Relaxed crystal structures

Ag8SF6 (R-3), relaxed in r2SCAN+rVV10:
{"group": "R-3", "cell": {"a": 9.08, "c": 9.818}, "sites": [["Ag", "6c", 0, 0, 0.3525], ["Ag", "18f", 0.0195, 0.2239, 0.1455], ["S", "3a", 0, 0, 0], ["F", "18f", 0.0233, 0.2595, 0.6178]]}

AgNbS2 (R3m), relaxed in r2SCAN+rVV10:
{"group": "R3m", "cell": {"a": 3.355, "c": 22.213}, "sites": [["Nb", "3a", 0, 0, 0], ["Ag", "3a", 0, 0, 0.1554], ["S", "3a", 0, 0, 0.264], ["S", "3a", 0, 0, 0.4043]]}

AgVS2 (P63/mmc), relaxed in r2SCAN+rVV10:
{"group": "P6_3/mmc", "cell": {"a": 3.22, "c": 15.295}, "sites": [["Ag", "2a", 0, 0, 0], ["V", "2c", "1/3", "2/3", 0.25], ["S", "4e", 0, 0, 0.1562]]}

AgVS2 (Cm), relaxed in r2SCAN+rVV10:
{"group": "Cm", "cell": {"a": 13.875, "b": 3.552, "c": 5.916, "beta": 97.17}, "sites": [["Ag", "2a", 0, 0, 0], ["Ag", "2a", 0.4829, 0, 0.3986], ["V", "2a", 0.2224, 0, 0.0211], ["V", "2a", 0.7234, 0, 0.5843], ["S", "2a", 0.1141, 0, 0.6791], ["S", "2a", 0.3108, 0, 0.4152], ["S", "2a", 0.6316, 0, 0.1931], ["S", "2a", 0.8257, 0, 0.9243]]}

AgNbS2 (R3m), relaxed in r2SCAN+rVV10:
{"group": "R3m", "cell": {"a": 3.342, "c": 45.853}, "sites": [["Ag", "3a", 0, 0, 0], ["Ag", "3a", 0, 0, 0.8284], ["Nb", "3a", 0, 0, 0.2479], ["Nb", "3a", 0, 0, 0.7523], ["S", "3a", 0, 0, 0.052], ["S", "3a", 0, 0, 0.1202], ["S", "3a", 0, 0, 0.8808], ["S", "3a", 0, 0, 0.9482]]}

Ag2Nb3S5F (P63cm), relaxed in r2SCAN+rVV10:
{"group": "P6_3cm", "cell": {"a": 5.645, "c": 15.703}, "sites": [["Ag", "4b", "1/3", "2/3", 0], ["Nb", "6c", 0.3261, 0, 0.2484], ["S", "4b", "1/3", "2/3", 0.1505], ["S", "4b", "1/3", "2/3", 0.3497], ["S", "2a", 0, 0, 0.1451], ["F", "2a", 0, 0, 0.3274]]}

Ag8Nb9S17F (P63mc), relaxed in r2SCAN+rVV10:
{"group": "P6_3mc", "cell": {"a": 9.93, "c": 15.721}, "sites": [["Ag", "12d", 0.3436, -0.0046, 0], ["Ag", "2b", "1/3", "2/3", 0.0005], ["Ag", "2b", "1/3", "2/3", 0.5005], ["Nb", "6c", 0.108, 0.892, 0.2475], ["Nb", "6c", 0.4446, 0.5554, 0.2511], ["Nb", "6c", 0.7785, 0.2215, 0.2497], ["S", "12d", 0.3318, -0.0026, 0.1513], ["S", "12d", 0.3291, -0.0002, 0.3489], ["S", "2b", "1/3", "2/3", 0.1528], ["S", "2b", "1/3", "2/3", 0.3497], ["S", "2b", "1/3", "2/3", 0.6514], ["S", "2b", "1/3", "2/3", 0.8484], ["S", "2a", 0, 0, 0.1447], ["F", "2a", 0, 0, 0.3256]]}

Ag6Nb7S13F (P63), relaxed in r2SCAN+rVV10:
{"group": "P6_3", "cell": {"a": 8.742, "c": 15.718}, "sites": [["Ag", "6c", 0.4423, 0.295, 0], ["Ag", "6c", 0.5555, 0.7049, 0], ["Nb", "6c", 0.1851, 0.2309, 0.2474], ["Nb", "6c", 0.6191, 0.5247, 0.2502], ["Nb", "2b", "1/3", "2/3", 0.2512], ["S", "6c", 0.4277, 0.2864, 0.1512], ["S", "6c", 0.5711, 0.7166, 0.1515], ["S", "6c", 0.424, 0.2831, 0.3487], ["S", "6c", 0.5768, 0.7191, 0.349], ["S", "2a", 0, 0, 0.1443], ["F", "2a", 0, 0, 0.3258]]}
